Relaxed point defects in MgZn2P2 (P-3m1)

Each is one defect in a periodic cell, named by the atoms that it adds and removes. Nearby atoms may have rearranged, and its site needn't be the most stable one. Unless it was free, the lattice is the bulk crystal's, which may come from another functional.

Zn in place of one P atom (Mg12P23Zn25, charge -2, atomic moments summing to 0.5 μB), relaxed in r2SCAN:
60
Lattice="7.8431 0 -6.4841 -3.9215 6.7923 -6.4841 3.9215 6.7923 6.4841" pbc="T T T"
Zn 3.934 4.577 -8.872
Zn 2.019 8.003 -8.945
Zn 5.835 7.919 -8.698
P 5.965 5.593 -8.075
P 1.978 5.709 -8.048
Zn 3.922 9.05 -7.943
Mg 7.838 0.023 -6.489
Mg 1.977 3.413 -6.498
Mg 5.939 3.379 -6.481
Mg 0.001 6.848 -6.495
Mg 3.993 6.782 -6.522
Mg 7.826 6.757 -6.468
Mg 5.828 10.163 -6.532
P 5.788 1.069 -5.042
P -0.003 4.511 -4.924
P 3.921 4.519 -4.898
P 7.821 4.481 -4.878
P -1.975 7.906 -4.914
P 1.946 7.918 -4.895
P 5.882 7.9 -4.851
P 7.82 11.317 -4.92
P 3.91 11.313 -4.836
Zn 3.916 2.23 -4.121
Zn 5.906 5.641 -4.05
Zn -1.964 5.665 -4.108
Zn 1.964 5.662 -4.117
Zn -0.036 9.015 -4.063
Zn 3.913 9.046 -4.121
Zn 7.833 9.061 -4.107
Zn 5.862 12.464 -4.077
Zn 7.782 2.182 -3.94
Zn 1.967 1.142 -2.377
Zn 0.054 4.514 -2.409
Zn 3.933 4.54 -2.364
Zn 2.001 7.946 -2.382
Zn 5.911 7.986 -2.352
Zn 9.829 7.966 -2.379
Zn -0.008 11.311 -2.371
Zn 3.941 11.36 -2.332
Zn 7.808 4.49 -2.191
P 0.039 2.277 -1.587
P 3.914 2.269 -1.603
P 1.981 5.679 -1.569
P 9.836 5.725 -1.602
P 0.069 9.052 -1.564
P 3.945 9.098 -1.562
P 7.881 9.113 -1.578
P 1.954 12.471 -1.566
P 5.85 5.754 -1.546
Mg 1.941 3.37 0.021
Mg 5.915 3.436 -0.046
Mg 3.911 6.82 0
Mg 7.834 6.756 -0.01
Mg 1.957 10.177 -0.016
P 3.903 4.493 1.57
P 1.941 7.903 1.578
P 5.85 7.902 1.578
Zn 1.923 5.613 2.401
Zn 5.86 5.63 2.392
Zn 3.906 9.04 2.369

One Mg vacancy (Mg23P48Zn48, charge -2), relaxed in r2SCAN:
119
Lattice="0 0 12.9681 11.7646 6.7923 0 0 13.5846 0" pbc="T T T"
Mg 1.938 3.35 0.002
Mg 5.882 3.396 0
Mg 0 6.792 0
Mg 3.922 6.792 0.001
Mg 7.891 6.791 0.002
Mg 9.83 10.144 0.001
Mg 1.934 10.232 0
Mg 5.882 10.188 0.001
Mg 3.872 13.586 -0.001
Mg 7.841 13.583 0
Mg 9.826 17.025 -0.001
P 3.934 4.521 1.576
P 1.95 7.903 1.575
P 5.877 7.935 1.577
P 9.749 7.949 1.595
P 3.92 11.311 1.583
P 7.823 11.318 1.576
P 11.759 11.319 1.583
P 2.011 14.743 1.593
P 5.884 14.723 1.576
P 9.812 14.702 1.574
P 11.762 18.047 1.597
P 7.834 18.105 1.585
Zn 11.763 8.991 2.251
Zn 1.909 12.477 2.251
Zn 9.851 19.267 2.254
Zn 1.973 5.636 2.369
Zn 5.882 5.676 2.375
Zn 0 9.042 2.405
Zn 3.903 9.042 2.369
Zn 7.836 9.059 2.406
Zn 9.788 12.437 2.369
Zn 5.869 12.464 2.374
Zn 3.928 15.846 2.41
Zn 7.858 15.832 2.37
Zn 1.981 1.145 4.074
Zn 3.939 4.53 4.101
Zn 7.865 4.54 4.088
Zn 1.952 7.905 4.097
Zn 5.872 7.939 4.101
Zn 9.78 7.937 4.075
Zn 0 11.294 4.076
Zn 3.894 11.331 4.088
Zn 7.822 11.328 4.098
Zn 11.761 11.29 4.088
Zn 5.89 14.731 4.102
Zn 9.811 14.703 4.098
P 0 2.248 4.874
P 3.944 2.278 4.945
P 1.964 5.645 4.897
P 5.893 5.671 4.9
P 9.817 5.667 4.873
P 0.001 9.028 4.943
P 3.907 9.057 4.897
P 7.819 9.073 4.943
P 9.799 12.441 4.897
P 1.947 12.461 4.874
P 5.869 12.463 4.899
P 7.857 15.851 4.898
Mg -0.001 0 6.485
Mg 1.942 3.366 6.485
Mg 5.882 3.396 6.484
Mg 0 6.792 6.484
Mg 3.92 6.792 6.484
Mg 7.88 6.793 6.484
Mg 1.944 10.218 6.485
Mg 5.882 10.188 6.484
Mg 9.82 10.159 6.484
Mg 3.885 13.583 6.485
Mg 7.844 13.585 6.484
Mg 9.822 17.011 6.485
P 7.82 4.514 8.025
P 3.945 11.302 8.027
P 11.762 11.349 8.026
P 1.947 1.124 8.097
P 3.906 4.526 8.071
P 1.965 7.936 8.072
P 5.895 7.913 8.07
P 9.816 7.916 8.095
P 0 11.336 8.095
P 7.857 11.32 8.072
P 5.871 14.705 8.069
P 9.8 14.732 8.073
Zn -0.001 2.291 8.893
Zn 3.899 2.252 8.881
Zn 5.874 5.646 8.867
Zn 1.952 5.673 8.871
Zn 3.942 9.048 8.87
Zn 7.871 9.045 8.882
Zn 0.003 9.086 8.881
Zn 1.984 12.439 8.895
Zn 5.891 12.437 8.868
Zn 9.811 12.472 8.872
Zn 7.825 15.846 8.868
Zn 9.783 19.231 8.897
Zn 3.904 4.545 10.599
Zn 7.834 4.529 10.56
Zn 1.976 7.939 10.599
Zn 5.896 7.912 10.594
Zn 3.927 11.316 10.564
Zn 7.86 11.335 10.599
Zn 11.762 11.333 10.564
Zn 5.88 14.699 10.594
Zn 9.791 14.74 10.599
Zn 1.914 1.109 10.714
Zn 9.854 7.898 10.718
Zn 0 11.385 10.719
P 0.002 2.328 11.373
P 3.93 2.272 11.384
P 9.75 5.633 11.376
P 1.951 5.674 11.395
P 5.879 5.653 11.393
P 0.005 9.057 11.385
P 3.941 9.057 11.393
P 7.844 9.065 11.387
P 2.014 12.427 11.375
P 5.886 12.441 11.392
P 9.813 12.474 11.394
P 7.829 15.854 11.393
